Relaxed structures from a DFT study of these cases:
- the Al-Al pair (Al on Ir's site) in Ir (Fm-3m); 108-site supercell
- Al on Ir's site in Ir (Fm-3m); 108-site supercell

They can include metastable forms, forms that only their symmetry keeps from distorting, and reference structures, such as a clean host or a free molecule. Many lattices were held, and may come from another functional. Learned potentials proposed many of the starting structures, and made any amorphous part.

A supercell with Al in place of Ir (1 Al and 107 Ir atoms), relaxed in r2SCAN:
108
Lattice="0 -11.5579 0 -11.5579 0 0 0 0 -11.5579" pbc="T T T"
Ir 0 -11.551 -11.551
Ir -9.638 -9.632 -11.551
Ir -1.92 -9.632 -11.551
Ir 0 -7.712 -11.551
Ir -9.638 -11.551 -9.632
Ir -1.92 -11.551 -9.632
Ir -7.714 -9.632 -9.632
Ir -3.843 -9.632 -9.632
Al 0 -9.632 -9.632
Ir -9.638 -7.712 -9.632
Ir -5.779 -7.705 -9.632
Ir -1.92 -7.712 -9.632
Ir -7.698 -5.771 -9.632
Ir -3.86 -5.771 -9.632
Ir 0 -5.788 -9.632
Ir -9.631 -3.853 -9.632
Ir -5.779 -3.853 -9.632
Ir -1.927 -3.853 -9.632
Ir -7.698 -1.934 -9.632
Ir -3.86 -1.934 -9.632
Ir 0 -1.917 -9.632
Ir -5.779 0 -9.632
Ir 0 -11.551 -7.712
Ir -9.638 -9.632 -7.712
Ir -5.779 -9.632 -7.705
Ir -1.92 -9.632 -7.712
Ir -7.707 -7.705 -7.705
Ir -3.851 -7.705 -7.705
Ir 0 -7.712 -7.712
Ir -9.631 -5.781 -7.705
Ir -5.779 -5.779 -7.702
Ir -1.927 -5.781 -7.705
Ir -7.705 -3.853 -7.702
Ir -3.853 -3.853 -7.702
Ir 0 -3.853 -7.705
Ir -9.631 -1.924 -7.705
Ir -5.779 -1.927 -7.702
Ir -1.927 -1.924 -7.705
Ir -7.707 0 -7.705
Ir -3.851 0 -7.705
Ir -7.698 -9.632 -5.771
Ir -3.86 -9.632 -5.771
Ir 0 -9.632 -5.788
Ir -9.631 -7.705 -5.781
Ir -5.779 -7.702 -5.779
Ir -1.927 -7.705 -5.781
Ir -7.706 -5.78 -5.78
Ir -3.852 -5.78 -5.78
Ir 0 -5.771 -5.771
Ir -9.629 -3.853 -5.779
Ir -5.779 -3.853 -5.779
Ir -1.929 -3.853 -5.779
Ir -7.706 -1.926 -5.78
Ir -3.852 -1.926 -5.78
Ir 0 -1.934 -5.771
Ir -9.631 0 -5.781
Ir -5.779 -0.003 -5.779
Ir -1.927 0 -5.781
Ir -9.631 -9.632 -3.853
Ir -5.779 -9.632 -3.853
Ir -1.927 -9.632 -3.853
Ir -7.705 -7.702 -3.853
Ir -3.853 -7.702 -3.853
Ir 0 -7.705 -3.853
Ir -9.629 -5.779 -3.853
Ir -5.779 -5.779 -3.853
Ir -1.929 -5.779 -3.853
Ir -7.705 -3.853 -3.853
Ir -3.853 -3.853 -3.853
Ir 0 -3.853 -3.853
Ir -9.629 -1.927 -3.853
Ir -5.779 -1.927 -3.853
Ir -1.929 -1.927 -3.853
Ir -7.705 -0.003 -3.853
Ir -3.853 -0.003 -3.853
Ir 0 0 -3.853
Ir -7.698 -9.632 -1.934
Ir -3.86 -9.632 -1.934
Ir 0 -9.632 -1.917
Ir -9.631 -7.705 -1.924
Ir -5.779 -7.702 -1.927
Ir -1.927 -7.705 -1.924
Ir -7.706 -5.78 -1.926
Ir -3.852 -5.78 -1.926
Ir 0 -5.771 -1.934
Ir -9.629 -3.853 -1.927
Ir -5.779 -3.853 -1.927
Ir -1.929 -3.853 -1.927
Ir -7.706 -1.926 -1.926
Ir -3.852 -1.926 -1.926
Ir 0 -1.934 -1.934
Ir -9.631 0 -1.924
Ir -5.779 -0.003 -1.927
Ir -1.927 0 -1.924
Ir -5.779 -9.632 0
Ir -7.707 -7.705 0
Ir -3.851 -7.705 0
Ir -9.631 -5.781 0
Ir -5.779 -5.779 -0.003
Ir -1.927 -5.781 0
Ir -7.705 -3.853 -0.003
Ir -3.853 -3.853 -0.003
Ir 0 -3.853 0
Ir -9.631 -1.924 0
Ir -5.779 -1.927 -0.003
Ir -1.927 -1.924 0
Ir -7.707 0 0
Ir -3.851 0 0

A supercell with Al in place of Ir and Al in place of Ir (2 Al and 106 Ir atoms), relaxed in r2SCAN:
108
Lattice="0 -11.5579 0 -11.5579 0 0 0 0 -11.5579" pbc="T T T"
Ir -1.926 -9.627 -11.554
Ir -7.711 -7.711 -11.556
Ir -0.004 -7.705 -11.554
Ir -9.627 -1.926 -11.554
Ir -1.921 -1.921 -11.556
Ir -7.705 -0.004 -11.554
Ir -11.542 -11.542 -11.536
Ir -9.647 -9.647 -11.536
Ir -5.784 -11.555 -9.632
Ir -1.913 -11.554 -9.632
Ir -7.719 -9.636 -9.632
Ir -3.847 -9.634 -9.632
Al -0.035 -9.597 -9.632
Ir -9.636 -7.719 -9.632
Ir -5.772 -7.699 -9.632
Ir -1.929 -7.702 -9.632
Ir -11.555 -5.784 -9.632
Ir -7.699 -5.772 -9.632
Ir -3.864 -5.767 -9.632
Ir -5.767 -3.864 -9.632
Ir -1.932 -3.859 -9.632
Ir -9.634 -3.847 -9.632
Ir -11.554 -1.913 -9.632
Ir -7.702 -1.929 -9.632
Ir -3.859 -1.932 -9.632
Al -9.597 -0.035 -9.632
Ir -11.542 -11.542 -7.727
Ir -9.647 -9.647 -7.727
Ir -5.781 -9.63 -7.702
Ir -1.926 -9.627 -7.709
Ir -7.711 -7.711 -7.707
Ir -3.851 -7.704 -7.703
Ir -0.004 -7.705 -7.709
Ir -9.63 -5.781 -7.702
Ir -5.78 -5.78 -7.699
Ir -1.928 -5.781 -7.703
Ir -7.704 -3.851 -7.703
Ir -3.852 -3.852 -7.699
Ir -0.002 -3.851 -7.702
Ir -9.627 -1.926 -7.709
Ir -5.781 -1.928 -7.703
Ir -1.921 -1.921 -7.707
Ir -7.705 -0.004 -7.709
Ir -3.851 -0.002 -7.702
Ir -7.701 -9.633 -5.777
Ir -3.859 -9.628 -5.772
Ir 0.001 -9.633 -5.795
Ir -9.633 -7.701 -5.777
Ir -5.781 -7.704 -5.779
Ir -1.927 -7.705 -5.778
Ir -7.704 -5.781 -5.779
Ir -3.852 -5.779 -5.78
Ir -0.004 -5.772 -5.772
Ir -9.628 -3.859 -5.772
Ir -5.779 -3.852 -5.78
Ir -1.928 -3.851 -5.779
Ir -7.705 -1.927 -5.778
Ir -3.851 -1.928 -5.779
Ir 0.001 -1.931 -5.777
Ir -9.633 0.001 -5.795
Ir -5.772 -0.004 -5.772
Ir -1.931 0.001 -5.777
Ir -9.632 -9.632 -3.853
Ir -5.78 -9.63 -3.853
Ir -1.926 -9.63 -3.853
Ir -7.703 -7.703 -3.853
Ir -3.855 -7.702 -3.853
Ir -0.002 -7.705 -3.853
Ir -9.63 -5.78 -3.853
Ir -5.779 -5.779 -3.853
Ir -1.93 -5.777 -3.853
Ir -7.702 -3.855 -3.853
Ir -3.852 -3.852 -3.853
Ir -0.002 -3.852 -3.853
Ir -9.63 -1.926 -3.853
Ir -5.777 -1.93 -3.853
Ir -1.929 -1.929 -3.853
Ir -7.705 -0.002 -3.853
Ir -3.852 -0.002 -3.853
Ir 0.001 0.001 -3.853
Ir -7.701 -9.633 -1.929
Ir -3.859 -9.628 -1.934
Ir 0.001 -9.633 -1.911
Ir -9.633 -7.701 -1.929
Ir -5.781 -7.704 -1.926
Ir -1.927 -7.705 -1.928
Ir -7.704 -5.781 -1.926
Ir -3.852 -5.779 -1.925
Ir -0.004 -5.772 -1.934
Ir -9.628 -3.859 -1.934
Ir -5.779 -3.852 -1.925
Ir -1.928 -3.851 -1.926
Ir -7.705 -1.927 -1.928
Ir -3.851 -1.928 -1.926
Ir 0.001 -1.931 -1.929
Ir -9.633 0.001 -1.911
Ir -5.772 -0.004 -1.934
Ir -1.931 0.001 -1.929
Ir -5.781 -9.63 -0.003
Ir -3.851 -7.704 -0.002
Ir -9.63 -5.781 -0.003
Ir -5.78 -5.78 -0.006
Ir -1.928 -5.781 -0.002
Ir -7.704 -3.851 -0.002
Ir -3.852 -3.852 -0.006
Ir -0.002 -3.851 -0.003
Ir -5.781 -1.928 -0.002
Ir -3.851 -0.002 -0.003

A supercell with Al in place of Ir and Al in place of Ir (2 Al and 106 Ir atoms), relaxed in r2SCAN:
108
Lattice="0 -11.5579 0 -11.5579 0 0 0 0 -11.5579" pbc="T T T"
Ir -9.635 -9.632 -11.553
Ir -5.775 -9.632 -11.553
Ir -3.848 -11.548 -11.548
Ir -0.004 -11.548 -11.548
Ir -3.848 -7.715 -11.548
Ir -0.004 -7.715 -11.548
Ir -9.635 -11.553 -9.632
Ir -5.775 -11.553 -9.632
Ir -7.705 -9.632 -9.632
Al -3.841 -9.632 -9.632
Al -0.011 -9.632 -9.632
Ir -9.635 -7.71 -9.632
Ir -5.775 -7.71 -9.632
Ir -1.926 -7.701 -9.632
Ir -11.55 -5.782 -9.632
Ir -7.705 -5.767 -9.632
Ir -3.86 -5.782 -9.632
Ir -9.631 -3.853 -9.632
Ir -5.779 -3.853 -9.632
Ir -1.926 -3.853 -9.632
Ir -11.55 -1.924 -9.632
Ir -7.705 -1.938 -9.632
Ir -3.86 -1.924 -9.632
Ir -1.926 -0.005 -9.632
Ir -3.848 -11.548 -7.715
Ir -0.004 -11.548 -7.715
Ir -9.635 -9.632 -7.71
Ir -5.775 -9.632 -7.71
Ir -1.926 -9.632 -7.701
Ir -7.705 -7.705 -7.705
Ir -3.848 -7.715 -7.715
Ir -0.004 -7.715 -7.715
Ir -9.631 -5.781 -7.702
Ir -5.779 -5.781 -7.702
Ir -1.926 -5.782 -7.704
Ir -7.705 -3.853 -7.701
Ir -3.854 -3.853 -7.703
Ir 0.001 -3.853 -7.703
Ir -9.631 -1.925 -7.702
Ir -5.779 -1.925 -7.702
Ir -1.926 -1.923 -7.704
Ir -7.705 0 -7.705
Ir -11.55 -9.632 -5.782
Ir -7.705 -9.632 -5.767
Ir -3.86 -9.632 -5.782
Ir -9.631 -7.702 -5.781
Ir -5.779 -7.702 -5.781
Ir -1.926 -7.704 -5.782
Ir -7.705 -5.781 -5.781
Ir -3.852 -5.774 -5.774
Ir 0 -5.774 -5.774
Ir -9.629 -3.853 -5.778
Ir -5.782 -3.853 -5.778
Ir -1.926 -3.853 -5.778
Ir -7.705 -1.924 -5.781
Ir -3.852 -1.932 -5.774
Ir 0 -1.932 -5.774
Ir -9.631 -0.003 -5.781
Ir -5.779 -0.003 -5.781
Ir -1.926 -0.001 -5.782
Ir -9.631 -9.632 -3.853
Ir -5.779 -9.632 -3.853
Ir -1.926 -9.632 -3.853
Ir -7.705 -7.701 -3.853
Ir -3.854 -7.703 -3.853
Ir 0.001 -7.703 -3.853
Ir -9.629 -5.778 -3.853
Ir -5.782 -5.778 -3.853
Ir -1.926 -5.778 -3.853
Ir -7.705 -3.853 -3.853
Ir -3.853 -3.853 -3.853
Ir 0 -3.853 -3.853
Ir -9.629 -1.927 -3.853
Ir -5.782 -1.927 -3.853
Ir -1.926 -1.927 -3.853
Ir -7.705 -0.005 -3.853
Ir -3.854 -0.002 -3.853
Ir 0.001 -0.002 -3.853
Ir -11.55 -9.632 -1.924
Ir -7.705 -9.632 -1.938
Ir -3.86 -9.632 -1.924
Ir -9.631 -7.702 -1.925
Ir -5.779 -7.702 -1.925
Ir -1.926 -7.704 -1.923
Ir -7.705 -5.781 -1.924
Ir -3.852 -5.774 -1.932
Ir 0 -5.774 -1.932
Ir -9.629 -3.853 -1.927
Ir -5.782 -3.853 -1.927
Ir -1.926 -3.853 -1.927
Ir -7.705 -1.924 -1.924
Ir -3.852 -1.932 -1.932
Ir 0 -1.932 -1.932
Ir -9.631 -0.003 -1.925
Ir -5.779 -0.003 -1.925
Ir -1.926 -0.001 -1.923
Ir -1.926 -9.632 -0.005
Ir -7.705 -7.705 0
Ir -9.631 -5.781 -0.003
Ir -5.779 -5.781 -0.003
Ir -1.926 -5.782 -0.001
Ir -7.705 -3.853 -0.005
Ir -3.854 -3.853 -0.002
Ir 0.001 -3.853 -0.002
Ir -9.631 -1.925 -0.003
Ir -5.779 -1.925 -0.003
Ir -1.926 -1.923 -0.001
Ir -7.705 0 0

A supercell with Al in place of Ir and Al in place of Ir (2 Al and 106 Ir atoms), relaxed in r2SCAN:
108
Lattice="0 -11.5579 0 -11.5579 0 0 0 0 -11.5579" pbc="T T T"
Ir -11.557 -11.547 -11.552
Ir -1.916 -9.63 -11.552
Ir -1.927 -1.924 -11.555
Ir -3.85 0 -11.555
Ir -1.922 -11.554 -9.632
Ir -7.715 -9.633 -9.634
Ir -3.844 -9.634 -9.631
Al 0 -9.632 -9.632
Ir -9.644 -7.718 -9.643
Ir -5.773 -7.705 -9.625
Ir -1.926 -7.71 -9.628
Ir -7.703 -5.776 -9.634
Ir -3.861 -5.769 -9.631
Ir -0.001 -5.788 -9.634
Ir -5.781 -3.855 -9.632
Ir -1.927 -3.853 -9.633
Ir -9.631 -3.847 -9.625
Ir -7.696 -1.935 -9.631
Ir -3.859 -1.933 -9.631
Ir -0.002 -1.917 -9.631
Ir -9.636 0 -9.628
Ir -5.779 -0.001 -9.633
Ir -0.003 -11.549 -7.714
Ir -9.637 -9.634 -7.708
Ir -5.778 -9.635 -7.705
Ir -1.918 -9.634 -7.714
Ir -7.707 -7.706 -7.705
Ir -3.851 -7.705 -7.705
Ir -0.002 -7.711 -7.708
Ir -9.633 -5.781 -7.705
Ir -5.779 -5.776 -7.702
Ir -1.928 -5.777 -7.705
Ir -7.702 -3.853 -7.702
Ir -3.853 -3.853 -7.702
Ir -0.003 -3.852 -7.705
Ir -9.631 -1.925 -7.705
Ir -5.779 -1.927 -7.702
Ir -1.927 -1.926 -7.705
Ir -7.704 -0.001 -7.705
Ir -3.852 0 -7.705
Ir -7.698 -9.631 -5.771
Ir -3.859 -9.634 -5.773
Ir -0.001 -9.632 -5.785
Ir -9.631 -7.705 -5.773
Ir -5.773 -7.703 -5.785
Ir -1.933 -7.706 -5.787
Ir -7.706 -5.78 -5.778
Ir -3.852 -5.777 -5.78
Ir 0.001 -5.772 -5.771
Ir -5.78 -3.854 -5.779
Ir -1.929 -3.853 -5.778
Ir -9.629 -3.846 -5.785
Ir -7.703 -1.926 -5.78
Ir -3.851 -1.925 -5.779
Ir -0.002 -1.933 -5.773
Ir -9.632 -0.007 -5.787
Ir -5.779 -0.002 -5.778
Ir -1.926 0.001 -5.78
Ir 0.001 -11.556 -3.853
Ir -9.629 -9.626 -3.85
Ir -5.78 -9.632 -3.853
Ir -1.924 -9.631 -3.853
Ir -11.552 -7.703 -3.85
Ir -3.854 -7.702 -3.853
Ir -5.779 -5.779 -3.853
Ir -1.928 -5.778 -3.853
Ir -7.705 -3.853 -3.853
Ir -3.852 -3.852 -3.856
Ir 0 -3.854 -3.853
Ir -9.629 -1.927 -3.853
Ir -5.778 -1.926 -3.856
Ir -1.929 -1.926 -3.856
Ir -7.704 -0.002 -3.853
Ir -3.852 -0.003 -3.856
Ir -7.714 -7.702 -3.844
Ir -9.629 -5.788 -3.844
Ir -9.63 -11.549 -1.924
Ir -11.546 -9.619 -1.915
Ir -7.705 -9.627 -1.93
Ir -3.858 -9.632 -1.933
Al -9.632 -7.705 -1.926
Ir -5.788 -7.703 -1.927
Ir -1.917 -7.704 -1.924
Ir -11.553 -5.779 -1.93
Ir -7.709 -5.783 -1.926
Ir -3.853 -5.778 -1.925
Ir -9.629 -3.862 -1.927
Ir -5.772 -3.846 -1.927
Ir -1.936 -3.844 -1.927
Ir -7.704 -1.926 -1.925
Ir -3.85 -1.924 -1.926
Ir 0 -1.932 -1.933
Ir -5.771 -0.009 -1.927
Ir -1.929 -0.003 -1.924
Ir -9.631 -9.632 0
Ir -5.78 -9.632 0
Ir -7.716 -7.707 -0.006
Ir -3.852 -7.705 0
Ir -0.001 -7.705 0
Ir -9.633 -5.79 -0.006
Ir -5.781 -5.779 -0.003
Ir -1.928 -5.777 0
Ir -7.705 -3.855 -0.003
Ir -3.853 -3.852 0
Ir 0 -3.853 0
Ir -9.631 -1.926 0
Ir -5.778 -1.927 0
Ir -7.704 -0.002 0
